Relaxed surfaces of ZnGa2O4 (Fd-3m)

Miller indices refer to the conventional cell with roughly a = 8.3 Å. A slab's termination, or an adsorbate's site, needn't be the most stable one. Unless it was free, the lattice is the bulk crystal's, which may come from another functional.

A (100) slab (24 Ga, 48 O and 12 Zn atoms), relaxed in r2SCAN:
84
Lattice="8.3284 0 0 0 8.3284 0 0 0 26.4327" pbc="T T F"
Zn 1.041 7.287 7.595
O 1.896 2.173 7.897
O 0.187 4.073 7.897
O 6.156 6.433 7.897
O 4.255 8.142 7.897
O 8.151 0.178 7.953
O 2.26 6.069 7.953
Ga 6.127 0.007 8.124
O 6.407 1.921 8.114
Ga 8.321 2.201 8.124
Ga 2.09 4.045 8.124
O 4.003 4.325 8.114
Ga 4.283 6.239 8.124
Zn 3.143 1.061 8.894
Zn 7.267 5.185 8.894
Ga 6.224 2.104 10.044
Ga 4.186 4.142 10.044
O 6.362 0.09 10.066
O 8.238 1.966 10.065
O 2.173 4.28 10.065
O 4.049 6.157 10.066
O 0.115 6.361 10.133
O 1.968 8.213 10.133
Ga 8.307 0.022 10.17
O 4.246 2.164 10.162
O 6.164 4.082 10.162
Ga 2.104 6.224 10.17
Zn 1.041 3.123 11.171
Zn 5.205 7.287 11.174
O 6.142 2.184 12.063
O 4.268 4.062 12.063
O 1.977 6.353 12.112
O 0.105 8.221 12.112
Ga 2.093 0.008 12.173
Ga 4.165 2.079 12.151
Ga 6.246 4.167 12.151
Ga 8.317 6.239 12.173
O 4.061 0.097 12.28
O 2.183 1.974 12.269
O 8.228 4.272 12.269
O 6.35 6.149 12.28
Zn 7.253 1.041 13.216
Zn 3.157 5.205 13.216
O 2.183 0.108 14.164
O 4.061 1.985 14.152
O 6.35 4.261 14.152
O 8.228 6.138 14.164
Ga 4.165 0.003 14.282
Ga 2.093 2.075 14.26
O 0.105 2.189 14.32
O 1.977 4.057 14.32
Ga 8.317 4.172 14.26
Ga 6.246 6.244 14.282
O 4.268 6.348 14.37
O 6.142 8.227 14.37
Zn 5.205 3.123 15.258
Zn 1.041 7.287 15.261
Ga 8.307 2.06 16.263
O 1.968 2.197 16.3
O 0.115 4.049 16.3
Ga 2.104 4.186 16.263
O 6.164 6.328 16.27
O 4.246 8.247 16.27
O 8.238 0.116 16.368
O 6.362 1.992 16.367
O 4.049 4.254 16.367
O 2.173 6.131 16.368
Ga 4.186 6.269 16.389
Ga 6.224 8.306 16.389
Zn 3.143 1.021 17.539
Zn 7.267 5.225 17.539
O 6.407 0.161 18.318
Ga 6.127 2.075 18.308
Ga 4.283 4.171 18.308
O 4.003 6.085 18.318
Ga 2.09 6.365 18.309
Ga 8.321 8.21 18.309
O 8.151 1.905 18.48
O 4.255 2.269 18.536
O 6.156 3.978 18.536
O 2.26 4.342 18.48
O 0.187 6.337 18.536
O 1.896 8.238 18.536
Zn 1.041 3.123 18.838

A (100) slab (12 Ga, 24 O and 6 Zn atoms), relaxed in r2SCAN with the first 14 atoms held:
42
Lattice="5.8891 0 0 0 5.8891 0 0 0 25.4882" pbc="T T F"
O 4.417 1.336 11.134
O 4.417 4.553 11.134
Ga 0 0 11.231
Ga 2.945 0 11.231
O 1.472 1.336 11.327
O 1.472 4.553 11.327
Zn 4.417 2.945 12.272
O 0.137 0 13.216
O 2.808 0 13.216
Ga 1.472 1.472 13.313
Ga 1.472 4.417 13.313
O 0.137 2.945 13.41
O 2.808 2.945 13.41
Zn 4.417 0 14.354
O 1.472 1.689 6.987
O 1.472 4.2 6.987
O 4.417 1.701 7.149
O 4.417 4.188 7.149
Ga 0.05 2.945 7.17
Ga 2.894 2.945 7.17
Zn 1.472 0 7.901
Ga 4.417 1.447 9.075
O 3.102 2.945 9.145
O 5.732 2.945 9.145
Ga 4.417 4.442 9.075
O 3.066 0 9.255
O 5.768 0 9.255
Zn 1.472 2.945 10.13
Ga 2.954 2.945 15.323
Ga 5.88 2.945 15.323
O 1.472 1.635 15.416
O 1.472 4.254 15.416
O 4.417 1.632 15.52
O 4.417 4.257 15.52
Zn 1.472 0 16.574
Ga 4.417 1.373 17.434
Ga 4.417 4.517 17.434
O 3.201 2.945 17.605
O 5.633 2.945 17.605
O 3.119 0 17.667
O 5.715 0 17.667
Zn 1.472 2.945 18.106

A (311) slab (20 Ga, 40 O and 10 Zn atoms), relaxed in r2SCAN with the first 24 atoms held:
70
Lattice="5.8891 0 0 -2.9445 9.766 0 0 0 26.4956" pbc="T T F"
Ga 1.472 4.883 11.452
O 0.137 6.256 11.992
O 2.808 6.256 11.992
O 1.472 1.497 12.051
O 4.417 1.414 12.225
Zn -1.472 9.322 12.394
Ga 0 2.663 12.707
Ga 2.945 2.663 12.707
Ga 1.472 7.546 12.707
Zn -1.472 5.771 13.021
O 1.472 3.913 13.19
O 4.417 3.83 13.364
O 0.137 8.837 13.423
O 2.808 8.837 13.423
Ga 4.417 0.444 13.963
O -0.137 1.817 14.503
O 3.081 1.817 14.503
O 1.472 6.823 14.562
O -1.472 6.741 14.736
Zn 1.472 4.883 14.905
Ga 4.417 3.107 15.219
Ga 0 7.99 15.219
Ga 2.945 7.99 15.219
Zn 1.472 1.332 15.532
O 3.144 5.629 6.809
O 4.395 0.66 7.008
O 1.443 0.643 7.241
Zn 1.386 8.658 7.594
Ga -0.07 1.725 7.761
Ga 2.983 1.708 7.755
Ga -1.699 6.67 7.762
O 4.407 2.955 8.106
Zn 2.063 4.78 8.071
O -0.238 7.818 8.183
O 1.499 2.979 8.274
O 3.003 8.031 8.414
Ga -1.515 9.361 8.902
O 0.124 0.94 9.54
O 2.804 0.873 9.515
O -1.495 5.906 9.523
O 1.49 5.849 9.667
Zn 4.45 3.902 9.82
Ga 1.476 2.218 10.223
Ga -0.017 7.041 10.196
Ga 2.93 7.113 10.256
Zn 4.408 0.441 10.582
O -1.454 8.333 10.608
O 1.436 8.252 10.791
O 0.15 3.516 10.875
O 2.812 3.509 10.858
O 1.492 9.23 15.683
O -0.133 4.411 15.826
O 3.105 4.421 15.82
O -1.47 9.154 15.794
Ga -1.533 5.704 16.514
O -0.172 7.106 16.998
O 4.487 2.365 17.09
O 3.097 7.185 17.059
O 1.442 2.279 17.232
Zn 4.589 0.439 17.559
Ga 0.086 3.621 17.585
Ga -1.418 8.51 17.649
Zn 1.46 6.436 17.752
Ga 3.03 3.536 18.141
O -1.395 4.734 18.175
O 1.49 4.67 18.288
O 0.005 9.509 18.333
O -2.586 9.725 18.513
Ga 1.803 1.148 18.786
O 2.749 2.423 19.58

A (110) slab (32 Ga, 64 O and 16 Zn atoms), relaxed in r2SCAN:
112
Lattice="8.3284 0 0 0 11.7782 0 0 0 25.7182" pbc="T T F"
O 8.018 4.16 6.75
O 0.294 7.61 6.75
O 4.452 4.39 7.083
O 3.86 7.381 7.083
Ga 6.346 4.395 7.185
Ga 1.966 7.375 7.185
Zn 0.91 4.354 8.184
Zn 7.402 7.416 8.184
Ga 4.156 5.885 8.309
O 2.365 0.109 8.365
O 2.229 2.923 8.442
O 6.083 8.847 8.442
O 5.947 11.661 8.365
Ga 4.052 3.16 8.536
O 6.161 5.829 8.481
O 2.15 5.941 8.481
Ga 4.259 8.61 8.536
O 6.034 3.038 8.563
O 2.278 8.733 8.563
Zn 6.963 1.417 8.741
Zn 1.349 10.353 8.741
Ga 4.156 11.774 8.775
Ga 2.016 1.553 9.705
Ga 6.295 10.217 9.705
O 4.061 1.574 9.77
O 4.271 4.519 9.848
O 4.041 7.251 9.848
O 4.25 10.197 9.77
O 0.082 1.462 9.954
O 8.193 4.422 10.036
Ga 6.22 4.5 9.988
O 0.118 7.348 10.036
Ga 2.091 7.27 9.988
O 8.229 10.308 9.954
O 1.972 0.134 11.252
O 1.959 2.804 11.324
O 6.352 8.967 11.324
O 6.339 11.637 11.252
Ga 8.32 11.774 11.336
Zn 5.236 1.493 11.401
Ga 8.326 2.975 11.354
O 6.342 3.099 11.418
Zn 3.102 4.405 11.411
Ga 8.32 5.885 11.368
Zn 5.209 7.365 11.411
O 1.97 8.672 11.418
Ga 8.314 8.796 11.354
Zn 3.076 10.277 11.401
O 6.346 5.771 11.472
O 1.966 5.999 11.472
O 0.086 1.466 12.642
O 8.225 10.305 12.642
Ga 2.096 1.461 12.742
O 8.228 4.414 12.73
O 0.083 7.356 12.73
Ga 6.216 10.31 12.742
O 4.064 1.467 12.942
Ga 6.26 4.421 12.93
Ga 2.052 7.35 12.93
O 4.248 10.303 12.942
O 4.251 4.416 13.03
O 4.061 7.355 13.03
O 2.182 0.11 14.2
O 6.13 11.66 14.2
Zn 7.266 1.476 14.261
O 2.178 2.783 14.254
Ga 4.161 2.907 14.319
O 6.124 3.078 14.349
Zn 1.072 4.388 14.272
Ga 4.156 5.885 14.337
Zn 7.24 7.382 14.272
O 2.188 8.693 14.349
Ga 4.15 8.864 14.319
O 6.134 8.988 14.254
Zn 1.045 10.294 14.261
Ga 4.156 11.774 14.305
O 6.136 5.748 14.42
O 2.175 6.023 14.42
O 4.029 1.459 15.637
O 4.282 10.311 15.637
Ga 2.056 1.381 15.685
O 4.247 4.419 15.718
O 4.065 7.351 15.718
Ga 6.256 10.389 15.685
O 0.107 1.362 15.824
O 8.205 10.408 15.824
O 8.226 4.308 15.903
O 0.086 7.463 15.903
Ga 6.18 4.328 15.967
Ga 2.131 7.442 15.967
Zn 2.798 4.464 16.932
Ga 8.32 5.885 16.897
Zn 5.513 7.306 16.932
Ga 8.216 2.721 17.137
O 1.87 2.843 17.11
O 6.442 8.927 17.11
Ga 0.095 9.05 17.137
O 1.997 0.052 17.191
O 6.393 2.958 17.23
O 1.919 8.812 17.23
O 6.314 11.718 17.191
O 6.529 5.772 17.308
O 1.782 5.998 17.308
Ga 8.32 11.774 17.364
Zn 5.074 1.527 17.488
Zn 3.238 10.243 17.488
Ga 2.182 1.486 18.487
Ga 6.13 10.284 18.487
O 0.287 1.492 18.589
O 8.024 10.279 18.589
O 3.854 1.721 18.922
O 4.458 10.049 18.922

A (310) slab (32 Ga, 64 O and 16 Zn atoms), relaxed in r2SCAN with the first 42 atoms held:
112
Lattice="8.3284 0 0 0 13.1684 0 0 0 23.9997" pbc="T T F"
O 8.232 5.865 10.201
O 4.261 12.449 10.201
Zn 5.205 2.634 10.323
Ga 6.246 5.926 10.323
Zn 7.287 9.218 10.323
Ga 6.246 12.51 10.323
O 4.261 5.987 10.445
O 8.232 12.571 10.445
O 1.985 1.439 10.921
O 2.179 8.023 10.921
O 6.343 1.195 11.043
Ga 0 1.317 10.982
O 6.15 7.779 11.043
Ga 4.164 7.901 10.982
O 0.097 3.231 11.518
O 4.068 9.815 11.518
Zn 3.123 0 11.64
Ga 2.082 3.292 11.64
Zn 1.041 6.584 11.64
Ga 2.082 9.876 11.64
O 4.068 3.353 11.762
O 0.097 9.937 11.762
O 6.15 5.39 12.237
O 6.343 11.974 12.237
Ga 4.164 5.267 12.298
Ga 0 11.852 12.298
O 2.179 5.145 12.36
O 1.985 11.729 12.36
O 8.232 0.597 12.835
O 4.261 7.182 12.835
Ga 6.246 0.658 12.957
Zn 7.287 3.951 12.957
Ga 6.246 7.243 12.957
Zn 5.205 10.535 12.957
O 4.261 0.72 13.079
O 8.232 7.304 13.079
Ga 4.164 2.634 13.615
O 2.179 2.756 13.554
Ga 0 9.218 13.615
O 1.985 9.34 13.554
O 6.15 2.511 13.676
O 6.343 9.096 13.676
O 5.985 2.883 6.902
O 6.508 9.467 6.902
O 2.4 2.639 7.023
O 1.764 9.223 7.023
Ga 4.123 3.001 7.223
Ga 0.041 9.585 7.223
O 4.401 4.794 7.595
O 8.091 11.378 7.595
Ga 6.252 4.623 7.757
O 8.133 4.758 7.797
Ga 6.241 11.207 7.757
O 4.359 11.342 7.797
Zn 6.95 1.598 7.887
Zn 5.543 8.182 7.887
O 2.242 0.141 8.356
O 6.39 6.548 8.388
Ga 0.088 6.558 8.439
O 1.923 6.725 8.356
Ga 4.077 13.143 8.439
O 6.102 13.132 8.388
Ga 2.04 1.977 8.729
Ga 2.125 8.561 8.729
O 4.16 1.894 8.865
Zn 3.082 5.326 8.904
O 0.004 8.478 8.865
Zn 1.083 11.91 8.904
O 0.067 2.05 9.084
O 4.097 8.634 9.084
Ga 0.054 3.969 9.579
Ga 4.111 10.553 9.579
O 1.995 3.826 9.725
O 6.357 4.075 9.67
O 2.169 10.41 9.725
O 6.136 10.659 9.67
O 4.057 4.524 14.243
Ga 2.037 4.591 14.182
O 0.107 11.109 14.243
Ga 2.127 11.176 14.182
Zn 0.973 1.376 14.294
Zn 3.191 7.96 14.294
O 0.074 4.733 14.378
O 4.09 11.317 14.378
Ga 4.149 0.032 15.015
O 6.131 0.166 14.995
O 2.022 6.49 15
Ga 0.015 6.616 15.015
O 6.362 6.75 14.995
O 2.143 13.074 15
Ga 6.339 2.065 15.517
Ga 6.154 8.649 15.517
O 4.348 1.935 15.597
O 8.144 8.519 15.597
Zn 5.267 5.343 15.704
Zn 7.225 11.927 15.704
O 8.186 2.053 15.779
O 4.307 8.638 15.779
O 1.885 3.872 16.105
Ga 8.246 3.933 16.141
O 2.279 10.456 16.105
Ga 4.246 10.518 16.141
O 6.351 3.8 16.347
O 6.142 10.384 16.347
Zn 3.727 3.415 16.57
Zn 0.437 9.999 16.57
Ga 2.144 5.68 16.715
Ga 2.02 12.265 16.715
O 0.282 5.771 16.862
O 3.882 12.355 16.862
O 3.866 5.276 17.173
O 0.298 11.861 17.173
